Relaxed point defects in SbAsO6Na6 (Fmm2)

Each is one defect in a periodic cell, named by the atoms that it adds and removes. Nearby atoms may have rearranged, and its site needn't be the most stable one. Unless it was free, the lattice is the bulk crystal's, which may come from another functional.

Ca in place of one Na atom (As8CaNa47O48Sb8, charge +1), loosely relaxed in r2SCAN:
112
Lattice="-13.21 0 0 -6.605 -6.6527 -9.3409 -6.605 -6.6527 9.3409" pbc="T T T"
Ca -14.802 -6.653 -8.351
Na -11.56 -6.653 -8.337
Sb -17.963 -6.655 -8.021
Sb -8.494 -6.651 -8.016
As -13.225 -8.699 -6.097
O -18.11 -6.652 -6.073
O -8.324 -6.652 -6.057
As -13.228 -4.608 -6.09
Na -16.644 -8.505 -5.804
Na -9.811 -8.474 -5.835
Na -16.645 -4.802 -5.801
Na -9.811 -4.831 -5.835
Na -19.836 -8.265 -5.608
Na -6.627 -5.04 -5.607
Na -14.998 -10.083 -3.563
Na -11.421 -10.075 -3.568
Na -21.604 -9.864 -3.574
Na -18.02 -9.872 -3.563
Na -18.232 -6.654 -3.607
Na -8.203 -6.653 -3.633
Na -8.392 -3.441 -3.574
Na -4.812 -3.435 -3.561
Na -14.997 -3.224 -3.562
Na -11.419 -3.232 -3.569
O -16.399 -8.137 -3.48
O -10.032 -8.14 -3.484
O -16.401 -5.17 -3.478
O -10.031 -5.167 -3.484
Sb -15.113 -6.653 -3.351
Sb -11.317 -6.652 -3.359
O -19.817 -8.42 -3.201
O -6.608 -4.889 -3.2
As -13.199 -11.262 -1.425
As -19.818 -8.68 -1.431
O -14.927 -6.653 -1.394
O -11.498 -6.654 -1.399
As -6.61 -4.624 -1.432
As -13.197 -2.044 -1.428
O -14.575 -10.128 -1.266
O -11.821 -10.124 -1.255
O -21.187 -9.838 -1.266
O -18.43 -9.806 -1.261
O -7.979 -3.468 -1.267
O -5.219 -3.503 -1.258
O -14.573 -3.177 -1.265
O -11.819 -3.184 -1.255
Na -16.578 -11.479 -1.166
Na -23.047 -11.416 -1.185
Na -16.415 -8.468 -1.154
Na -10.003 -8.451 -1.163
Na -10.004 -4.858 -1.162
Na -16.414 -4.837 -1.153
Na -9.836 -1.892 -1.187
Na -3.365 -1.826 -1.167
Na -19.748 -11.653 -1.055
Na -13.211 -8.26 -0.953
Na -13.211 -5.047 -0.953
Na -6.538 -1.659 -1.048
Na -14.801 -6.654 1.039
Na -11.631 -6.655 1.043
Na -18.02 -10.082 1.093
Na -21.582 -10.002 1.095
Na -15.001 -9.87 1.1
Na -11.422 -9.85 1.105
Na -11.424 -3.458 1.105
Na -15 -3.436 1.1
Na -8.373 -3.307 1.095
Na -4.81 -3.224 1.095
O -23.207 -11.853 1.201
O -16.389 -11.823 1.187
O -16.635 -8.132 1.202
O -9.795 -8.134 1.196
O -16.633 -5.173 1.203
O -9.798 -5.174 1.199
O -9.997 -1.452 1.197
O -3.176 -1.483 1.185
Sb -17.93 -6.652 1.326
Sb -8.504 -6.652 1.322
O -6.651 -1.724 1.449
O -19.861 -11.582 1.455
O -13.214 -8.422 1.481
O -13.215 -4.887 1.484
As -13.214 -8.7 3.249
O -18.084 -6.653 3.296
O -8.322 -6.652 3.284
As -13.216 -4.606 3.251
O -21.202 -10.129 3.393
O -18.453 -10.145 3.38
O -14.594 -9.835 3.408
O -11.837 -9.845 3.402
O -14.594 -3.469 3.407
O -11.839 -3.463 3.402
O -7.992 -3.173 3.392
O -5.241 -3.161 3.381
Na -16.588 -8.469 3.512
Na -9.823 -8.466 3.518
Na -16.588 -4.836 3.513
Na -9.828 -4.843 3.52
Na -19.813 -8.257 3.718
Na -6.603 -5.047 3.719
Na -18.216 -6.653 5.71
Na -8.178 -6.653 5.717
O -16.364 -8.124 5.885
O -10.012 -8.14 5.866
O -16.366 -5.182 5.887
O -10.012 -5.168 5.866
Sb -15.084 -6.653 6.038
Sb -11.292 -6.653 5.975
O -19.798 -8.43 6.14
O -6.589 -4.877 6.142
O -11.494 -6.655 7.941
O -14.935 -6.652 8.043

Ca in place of one Na atom (As8CaNa47O48Sb8, charge -1), loosely relaxed in r2SCAN:
112
Lattice="-13.21 0 0 -6.605 -6.6527 -9.3409 -6.605 -6.6527 9.3409" pbc="T T T"
Ca -14.916 -6.653 -8.341
Na -11.506 -6.653 -8.323
Sb -18.3 -6.655 -7.953
Sb -8.314 -6.652 -7.962
As -13.226 -8.696 -6.112
As -13.228 -4.609 -6.11
O -18.146 -6.653 -5.951
O -8.327 -6.653 -5.975
Na -16.698 -8.464 -5.858
Na -9.789 -8.448 -5.863
Na -9.79 -4.859 -5.862
Na -16.698 -4.842 -5.858
Na -19.828 -8.301 -5.67
Na -6.619 -5.005 -5.669
Na -15.012 -10.078 -3.599
Na -11.422 -10.073 -3.604
Na -21.611 -9.866 -3.556
Na -18.024 -9.871 -3.551
Na -18.25 -6.653 -3.636
Na -8.187 -6.653 -3.647
Na -8.4 -3.44 -3.557
Na -4.815 -3.435 -3.55
Na -15.012 -3.226 -3.598
Na -11.42 -3.234 -3.604
O -16.402 -8.143 -3.475
O -10.032 -8.145 -3.473
O -16.404 -5.163 -3.473
O -10.031 -5.162 -3.472
Sb -15.134 -6.652 -3.345
Sb -11.302 -6.653 -3.348
O -19.821 -8.425 -3.177
O -6.611 -4.883 -3.174
As -13.217 -11.288 -1.514
As -13.213 -2.018 -1.514
As -19.822 -8.697 -1.413
O -14.925 -6.652 -1.389
O -11.506 -6.654 -1.392
As -6.613 -4.61 -1.41
O -14.581 -10.132 -1.313
O -11.849 -10.134 -1.318
O -21.193 -9.846 -1.255
O -7.983 -3.458 -1.257
O -14.579 -3.17 -1.311
O -11.846 -3.174 -1.317
O -18.43 -9.821 -1.249
O -5.221 -3.486 -1.248
Na -23.124 -11.486 -1.141
Na -16.533 -11.536 -1.143
Na -16.389 -8.505 -1.146
Na -10.044 -8.5 -1.144
Na -16.389 -4.8 -1.146
Na -10.044 -4.806 -1.144
Na -9.912 -1.821 -1.142
Na -3.322 -1.769 -1.143
Na -19.763 -11.664 -0.993
Na -6.553 -1.641 -0.994
Na -13.213 -8.283 -0.942
Na -13.213 -5.023 -0.941
Na -14.8 -6.653 1.035
Na -11.633 -6.654 1.044
Na -21.656 -10.054 1.096
Na -17.964 -10.126 1.092
Na -11.548 -10.055 1.127
Na -14.89 -10.009 1.113
Na -14.888 -3.296 1.113
Na -11.549 -3.253 1.128
Na -8.446 -3.254 1.096
Na -4.752 -3.181 1.091
O -23.208 -11.867 1.194
O -16.353 -11.857 1.181
O -16.625 -8.14 1.189
O -9.807 -8.134 1.184
O -16.623 -5.166 1.189
O -9.809 -5.172 1.186
O -9.997 -1.441 1.193
O -3.14 -1.448 1.179
Sb -17.901 -6.652 1.309
Sb -8.523 -6.653 1.303
O -6.641 -1.733 1.448
O -19.851 -11.575 1.45
O -13.216 -8.411 1.481
O -13.217 -4.897 1.483
As -13.227 -8.638 3.261
O -18.084 -6.653 3.274
O -8.329 -6.653 3.264
As -13.228 -4.668 3.262
O -21.201 -10.125 3.379
O -18.444 -10.147 3.365
O -7.99 -3.179 3.38
O -5.233 -3.16 3.363
O -14.603 -9.773 3.458
O -11.843 -9.755 3.473
Na -16.587 -8.474 3.496
Na -9.833 -8.476 3.495
Na -16.588 -4.832 3.496
Na -9.833 -4.83 3.495
O -11.843 -3.552 3.474
O -14.604 -3.533 3.458
Na -19.816 -8.267 3.675
Na -6.606 -5.04 3.675
Na -18.235 -6.653 5.675
Na -8.177 -6.653 5.671
O -16.384 -8.12 5.886
O -10.011 -8.13 5.867
O -16.386 -5.186 5.888
O -10.011 -5.175 5.867
O -19.81 -8.459 6.024
Sb -15.096 -6.652 6.029
Sb -11.301 -6.652 5.967
O -6.602 -4.847 6.025
O -11.508 -6.652 7.929
O -14.927 -6.653 8.015

Ca in place of one Na atom (As8CaNa47O48Sb8, atomic moments summing to 0.4 μB), loosely relaxed in r2SCAN:
112
Lattice="-13.21 0 0 -6.605 -6.6527 -9.3409 -6.605 -6.6527 9.3409" pbc="T T T"
Na -14.827 -6.603 -8.223
Na -11.585 -6.602 -8.222
Sb -17.927 -6.647 -8.009
Sb -8.486 -6.644 -8.01
As -13.204 -8.675 -6.151
O -18.1 -6.65 -6.051
O -8.308 -6.648 -6.052
As -13.205 -4.586 -6.079
Na -16.635 -8.493 -5.819
Na -9.776 -8.492 -5.819
Na -16.627 -4.803 -5.815
Na -9.782 -4.802 -5.816
Na -19.809 -8.276 -5.61
Na -6.597 -5.029 -5.622
Na -15.025 -10.103 -3.568
Na -11.385 -10.099 -3.567
Na -21.558 -9.943 -3.551
Na -18.06 -9.946 -3.552
Na -18.216 -6.673 -3.635
Na -8.191 -6.671 -3.635
Na -8.336 -3.378 -3.571
Na -4.86 -3.382 -3.569
Na -15.016 -3.209 -3.575
Na -11.388 -3.206 -3.575
O -16.398 -8.15 -3.484
O -10.01 -8.148 -3.483
O -16.404 -5.17 -3.473
O -10.005 -5.169 -3.475
Sb -15.122 -6.659 -3.359
Sb -11.287 -6.658 -3.36
O -19.808 -8.431 -3.195
O -6.6 -4.922 -3.172
As -13.203 -11.26 -1.447
As -19.807 -8.669 -1.418
O -14.916 -6.656 -1.403
O -11.488 -6.657 -1.402
As -6.601 -4.692 -1.412
As -13.201 -2.044 -1.444
O -14.582 -10.128 -1.272
O -11.822 -10.13 -1.271
O -14.581 -3.178 -1.275
O -11.822 -3.178 -1.276
Na -23.004 -11.494 -1.158
Na -16.612 -11.494 -1.158
O -21.185 -9.804 -1.233
O -18.429 -9.804 -1.233
Na -16.407 -8.484 -1.165
Na -9.996 -8.48 -1.165
Na -16.387 -4.831 -1.163
Na -10.019 -4.83 -1.164
O -7.971 -3.517 -1.217
O -5.229 -3.521 -1.216
Na -9.895 -1.776 -1.171
Na -3.299 -1.779 -1.171
Na -13.201 -8.27 -0.963
Na -13.201 -5.044 -0.969
Ca -6.598 -1.639 -0.984
Na -19.807 -11.642 -0.947
Na -14.781 -6.655 1.024
Na -11.628 -6.657 1.026
Na -21.608 -10.065 1.117
Na -18.012 -10.063 1.118
Na -14.992 -9.867 1.096
Na -11.419 -9.868 1.095
Na -14.981 -3.424 1.093
Na -11.426 -3.431 1.094
Na -8.465 -3.252 1.142
Na -4.736 -3.252 1.141
O -23.244 -11.815 1.205
O -16.378 -11.814 1.206
O -16.622 -8.123 1.198
O -9.787 -8.125 1.198
O -16.604 -5.173 1.202
O -9.804 -5.177 1.202
O -10.028 -1.475 1.197
O -3.174 -1.474 1.197
Sb -17.915 -6.643 1.314
Sb -8.492 -6.646 1.314
O -13.205 -8.428 1.445
O -13.206 -4.859 1.418
O -6.6 -1.807 1.371
O -19.81 -11.533 1.491
As -13.204 -8.676 3.23
As -13.207 -4.622 3.201
O -18.089 -6.639 3.276
O -8.32 -6.639 3.277
O -21.191 -10.107 3.411
O -18.428 -10.109 3.413
O -14.577 -9.824 3.396
O -11.83 -9.824 3.397
O -14.579 -3.475 3.39
O -11.832 -3.479 3.391
O -7.97 -3.145 3.389
O -5.229 -3.144 3.389
Na -16.579 -8.452 3.524
Na -9.828 -8.453 3.524
Na -16.538 -4.882 3.544
Na -9.874 -4.884 3.544
Na -19.81 -8.243 3.728
Na -6.599 -5.03 3.725
Na -18.18 -6.645 5.708
Na -8.228 -6.646 5.71
O -16.367 -8.119 5.867
O -10.039 -8.123 5.868
O -16.361 -5.209 5.904
O -10.049 -5.212 5.903
Sb -14.995 -6.685 6.005
Sb -11.413 -6.69 6.007
O -19.808 -8.418 6.132
O -6.599 -4.872 6.122
O -14.881 -6.691 8.021
O -11.524 -6.692 8.022

Ca in place of one Na atom (As8CaNa47O48Sb8, charge +1), loosely relaxed in HSE06:
112
Lattice="-13.21 0 0 -6.605 -6.6527 -9.3409 -6.605 -6.6527 9.3409" pbc="T T T"
Ca -14.811 -6.653 -8.36
Na -11.554 -6.653 -8.335
Sb -17.962 -6.652 -8.027
Sb -8.486 -6.653 -8.019
As -13.233 -8.677 -6.088
O -18.115 -6.654 -6.095
O -8.317 -6.653 -6.074
As -13.232 -4.628 -6.085
Na -16.646 -8.5 -5.805
Na -9.814 -8.466 -5.839
Na -16.646 -4.807 -5.806
Na -9.814 -4.839 -5.839
Na -19.834 -8.269 -5.612
Na -6.624 -5.037 -5.612
Na -14.995 -10.083 -3.557
Na -11.424 -10.07 -3.569
Na -21.601 -9.86 -3.57
Na -18.025 -9.87 -3.558
Na -18.224 -6.654 -3.604
Na -8.21 -6.653 -3.626
Na -8.39 -3.446 -3.569
Na -4.814 -3.436 -3.558
Na -14.994 -3.224 -3.558
Na -11.423 -3.236 -3.568
O -16.38 -8.13 -3.489
O -10.052 -8.13 -3.493
O -16.379 -5.178 -3.489
O -10.051 -5.177 -3.493
Sb -15.107 -6.654 -3.357
Sb -11.325 -6.653 -3.363
O -19.817 -8.407 -3.181
O -6.607 -4.9 -3.182
As -13.198 -11.267 -1.422
As -19.819 -8.67 -1.421
O -14.92 -6.654 -1.412
O -11.506 -6.653 -1.418
As -6.609 -4.637 -1.422
As -13.197 -2.04 -1.421
O -14.569 -10.144 -1.256
O -11.825 -10.137 -1.252
O -21.181 -9.82 -1.259
O -18.437 -9.79 -1.252
O -7.971 -3.487 -1.258
O -5.227 -3.518 -1.253
O -14.569 -3.163 -1.257
O -11.825 -3.17 -1.25
Na -16.572 -11.488 -1.169
Na -23.05 -11.416 -1.187
Na -16.421 -8.459 -1.157
Na -9.999 -8.441 -1.168
Na -9.999 -4.866 -1.168
Na -16.42 -4.847 -1.157
Na -9.839 -1.891 -1.186
Na -3.361 -1.818 -1.169
Na -19.749 -11.646 -1.066
Na -6.538 -1.663 -1.062
Na -13.211 -8.263 -0.961
Na -13.211 -5.043 -0.961
Na -14.807 -6.653 1.047
Na -18.028 -10.086 1.096
Na -21.576 -9.994 1.097
Na -14.998 -9.871 1.107
Na -11.422 -9.854 1.108
Na -11.626 -6.654 1.051
Na -11.423 -3.453 1.108
Na -14.997 -3.435 1.107
Na -8.366 -3.314 1.097
Na -4.817 -3.22 1.096
O -23.21 -11.872 1.191
O -16.37 -11.833 1.178
O -16.655 -8.126 1.196
O -9.778 -8.125 1.188
O -16.654 -5.18 1.196
O -9.778 -5.182 1.188
O -3.16 -1.473 1.178
O -10.001 -1.434 1.192
Sb -17.935 -6.652 1.324
Sb -8.496 -6.654 1.315
O -19.875 -11.606 1.471
O -13.212 -8.412 1.499
O -13.212 -4.895 1.5
O -6.664 -1.701 1.468
As -13.214 -8.695 3.256
O -18.092 -6.652 3.28
O -8.316 -6.653 3.262
As -13.214 -4.611 3.257
O -18.466 -10.166 3.382
O -21.196 -10.149 3.397
O -14.588 -9.82 3.417
O -11.841 -9.829 3.409
O -14.588 -3.485 3.418
O -11.842 -3.477 3.409
O -7.987 -3.155 3.396
O -5.256 -3.138 3.382
Na -16.586 -8.462 3.512
Na -9.827 -8.457 3.514
Na -9.83 -4.852 3.514
Na -16.586 -4.843 3.512
Na -19.813 -8.262 3.711
Na -6.604 -5.043 3.711
Na -18.208 -6.653 5.716
Na -8.181 -6.653 5.72
O -16.343 -8.117 5.885
O -10.029 -8.131 5.859
O -16.343 -5.19 5.885
O -10.029 -5.176 5.859
Sb -11.3 -6.654 5.969
Sb -15.072 -6.653 6.052
O -19.796 -8.421 6.157
O -6.586 -4.885 6.156
O -11.503 -6.654 7.921
O -14.934 -6.653 8.046

Ca in place of one Na atom (As8CaNa47O48Sb8, atomic moments summing to 0.4 μB), loosely relaxed in HSE06:
112
Lattice="-13.21 0 0 -6.605 -6.6527 -9.3409 -6.605 -6.6527 9.3409" pbc="T T T"
Ca -14.875 -6.656 -8.352
Na -11.526 -6.656 -8.323
Sb -18.091 -6.656 -7.958
Sb -8.407 -6.656 -7.989
As -13.23 -8.68 -6.095
As -13.23 -4.631 -6.094
O -18.113 -6.656 -6.003
O -8.32 -6.656 -6.035
Na -16.66 -8.481 -5.825
Na -9.801 -8.458 -5.848
Na -9.8 -4.853 -5.848
Na -16.66 -4.83 -5.824
Na -19.822 -8.289 -5.656
Na -6.612 -5.023 -5.655
Na -15 -10.079 -3.578
Na -11.422 -10.067 -3.587
Na -21.601 -9.864 -3.56
Na -18.232 -6.656 -3.622
Na -8.193 -6.656 -3.64
Na -8.391 -3.448 -3.559
Na -15 -3.232 -3.578
Na -11.422 -3.245 -3.587
Na -18.02 -9.871 -3.548
O -16.376 -8.131 -3.478
O -10.048 -8.132 -3.487
O -16.376 -5.181 -3.477
O -10.048 -5.18 -3.486
Na -4.81 -3.441 -3.548
Sb -15.102 -6.656 -3.355
Sb -11.322 -6.656 -3.364
O -19.817 -8.415 -3.166
O -6.607 -4.896 -3.166
As -13.204 -11.286 -1.474
As -13.204 -2.026 -1.473
As -19.819 -8.684 -1.409
O -14.918 -6.656 -1.409
O -11.506 -6.656 -1.42
As -6.608 -4.628 -1.409
O -14.569 -10.153 -1.282
O -11.84 -10.148 -1.286
O -21.182 -9.831 -1.252
O -7.972 -3.481 -1.251
O -14.569 -3.159 -1.282
O -11.839 -3.165 -1.285
Na -23.095 -11.46 -1.16
Na -16.544 -11.517 -1.155
O -18.436 -9.804 -1.244
Na -16.404 -8.483 -1.151
Na -10.02 -8.471 -1.158
Na -16.404 -4.829 -1.151
Na -10.02 -4.841 -1.157
O -5.226 -3.508 -1.244
Na -9.883 -1.852 -1.16
Na -3.333 -1.793 -1.155
Na -19.754 -11.658 -1.032
Na -13.209 -8.278 -0.956
Na -13.209 -5.035 -0.957
Na -6.544 -1.654 -1.032
Na -14.802 -6.655 1.044
Na -11.626 -6.656 1.049
Na -17.997 -10.107 1.095
Na -21.617 -10.028 1.098
Na -11.492 -9.967 1.124
Na -14.933 -9.941 1.112
Na -14.932 -3.37 1.112
Na -11.491 -3.345 1.124
Na -8.407 -3.283 1.098
Na -4.786 -3.204 1.094
O -23.219 -11.89 1.196
O -16.341 -11.854 1.179
O -16.644 -8.132 1.19
O -9.784 -8.129 1.184
O -16.643 -5.179 1.191
O -9.784 -5.183 1.184
O -3.131 -1.458 1.178
O -10.01 -1.421 1.196
Sb -17.91 -6.655 1.323
Sb -8.51 -6.656 1.308
O -19.866 -11.606 1.47
O -13.211 -8.405 1.504
O -13.21 -4.906 1.504
O -6.656 -1.706 1.469
As -13.218 -8.663 3.267
O -18.09 -6.656 3.27
O -8.318 -6.655 3.252
As -13.217 -4.648 3.267
O -21.194 -10.151 3.39
O -18.456 -10.173 3.371
O -14.59 -9.79 3.444
O -14.59 -3.521 3.445
O -7.984 -3.16 3.389
O -5.246 -3.138 3.371
O -11.84 -9.779 3.456
Na -16.581 -8.465 3.504
Na -9.831 -8.464 3.504
Na -16.58 -4.846 3.504
Na -9.831 -4.848 3.504
O -11.839 -3.532 3.456
Na -19.813 -8.271 3.692
Na -6.603 -5.04 3.691
Na -18.217 -6.656 5.699
Na -8.176 -6.656 5.695
O -16.352 -8.117 5.887
O -10.024 -8.128 5.863
O -16.352 -5.194 5.887
O -10.023 -5.184 5.863
Sb -11.296 -6.656 5.971
O -19.802 -8.445 6.091
Sb -15.085 -6.655 6.05
O -6.592 -4.866 6.09
O -11.501 -6.656 7.918
O -14.928 -6.655 8.029

Ca in place of one Na atom (As8CaNa47O48Sb8, charge -1), loosely relaxed in HSE06:
112
Lattice="-13.21 0 0 -6.605 -6.6527 -9.3409 -6.605 -6.6527 9.3409" pbc="T T T"
Ca -14.937 -6.653 -8.346
Na -11.505 -6.653 -8.314
Sb -8.332 -6.653 -7.963
Sb -18.277 -6.656 -7.938
As -13.229 -8.679 -6.103
As -13.229 -4.627 -6.103
O -18.152 -6.653 -5.957
O -8.337 -6.653 -5.997
Na -16.692 -8.452 -5.862
Na -9.797 -8.446 -5.859
Na -16.692 -4.855 -5.862
Na -9.797 -4.86 -5.859
Na -19.829 -8.302 -5.679
Na -6.619 -5.004 -5.679
Na -15.009 -10.071 -3.6
Na -11.425 -10.065 -3.603
Na -21.609 -9.864 -3.552
Na -18.247 -6.653 -3.634
Na -8.187 -6.653 -3.646
Na -8.398 -3.443 -3.552
Na -15.008 -3.234 -3.599
Na -11.425 -3.241 -3.603
Na -18.022 -9.866 -3.547
O -16.38 -8.126 -3.477
O -10.053 -8.129 -3.476
O -16.379 -5.179 -3.477
O -10.051 -5.177 -3.476
Na -4.812 -3.44 -3.547
Sb -15.102 -6.653 -3.363
Sb -11.329 -6.653 -3.362
O -19.821 -8.416 -3.158
O -6.61 -4.89 -3.157
As -13.216 -11.294 -1.514
As -13.214 -2.011 -1.513
As -19.821 -8.686 -1.402
O -14.921 -6.653 -1.414
O -11.511 -6.653 -1.416
As -6.611 -4.62 -1.402
O -14.576 -10.153 -1.309
O -11.857 -10.15 -1.317
O -21.185 -9.83 -1.25
O -14.575 -3.152 -1.309
O -11.856 -3.157 -1.316
O -18.439 -9.808 -1.243
O -7.975 -3.476 -1.25
O -5.229 -3.497 -1.244
Na -23.135 -11.494 -1.133
Na -16.528 -11.541 -1.144
Na -16.394 -8.499 -1.149
Na -10.042 -8.496 -1.144
Na -16.394 -4.807 -1.149
Na -10.041 -4.811 -1.144
Na -9.924 -1.813 -1.134
Na -3.317 -1.764 -1.144
Na -19.766 -11.663 -1.003
Na -13.213 -8.286 -0.951
Na -13.213 -5.02 -0.951
Na -6.556 -1.643 -1.003
Na -14.804 -6.653 1.037
Na -11.624 -6.653 1.046
Na -21.659 -10.057 1.097
Na -17.971 -10.122 1.092
Na -11.559 -10.081 1.133
Na -14.877 -10.016 1.115
Na -14.875 -3.289 1.116
Na -11.559 -3.227 1.134
Na -8.449 -3.25 1.097
Na -4.76 -3.184 1.092
O -23.209 -11.876 1.19
O -16.332 -11.865 1.177
O -16.647 -8.125 1.183
O -9.782 -8.119 1.178
O -16.646 -5.18 1.183
O -9.781 -5.187 1.178
O -10 -1.43 1.189
O -3.122 -1.441 1.177
Sb -17.922 -6.652 1.301
Sb -8.499 -6.653 1.295
O -19.856 -11.597 1.468
O -13.214 -8.402 1.498
O -13.214 -4.905 1.498
O -6.647 -1.709 1.468
O -8.322 -6.653 3.244
As -13.227 -8.633 3.266
O -18.089 -6.653 3.254
As -13.227 -4.674 3.266
O -18.452 -10.168 3.365
O -21.192 -10.146 3.384
O -7.982 -3.161 3.383
O -5.242 -3.138 3.366
O -14.598 -9.758 3.464
O -11.849 -9.738 3.484
Na -16.585 -8.467 3.493
Na -9.835 -8.472 3.489
Na -16.585 -4.839 3.493
Na -9.835 -4.835 3.488
O -11.848 -3.568 3.485
O -14.598 -3.549 3.464
Na -19.815 -8.271 3.671
Na -6.605 -5.035 3.67
Na -18.229 -6.653 5.677
Na -8.179 -6.653 5.669
O -16.368 -8.113 5.887
O -10.025 -8.123 5.86
O -16.368 -5.193 5.888
O -10.025 -5.183 5.86
O -19.811 -8.452 6.04
Sb -15.096 -6.653 6.043
Sb -11.297 -6.653 5.969
O -6.601 -4.853 6.039
O -11.51 -6.653 7.912
O -14.926 -6.653 8.011
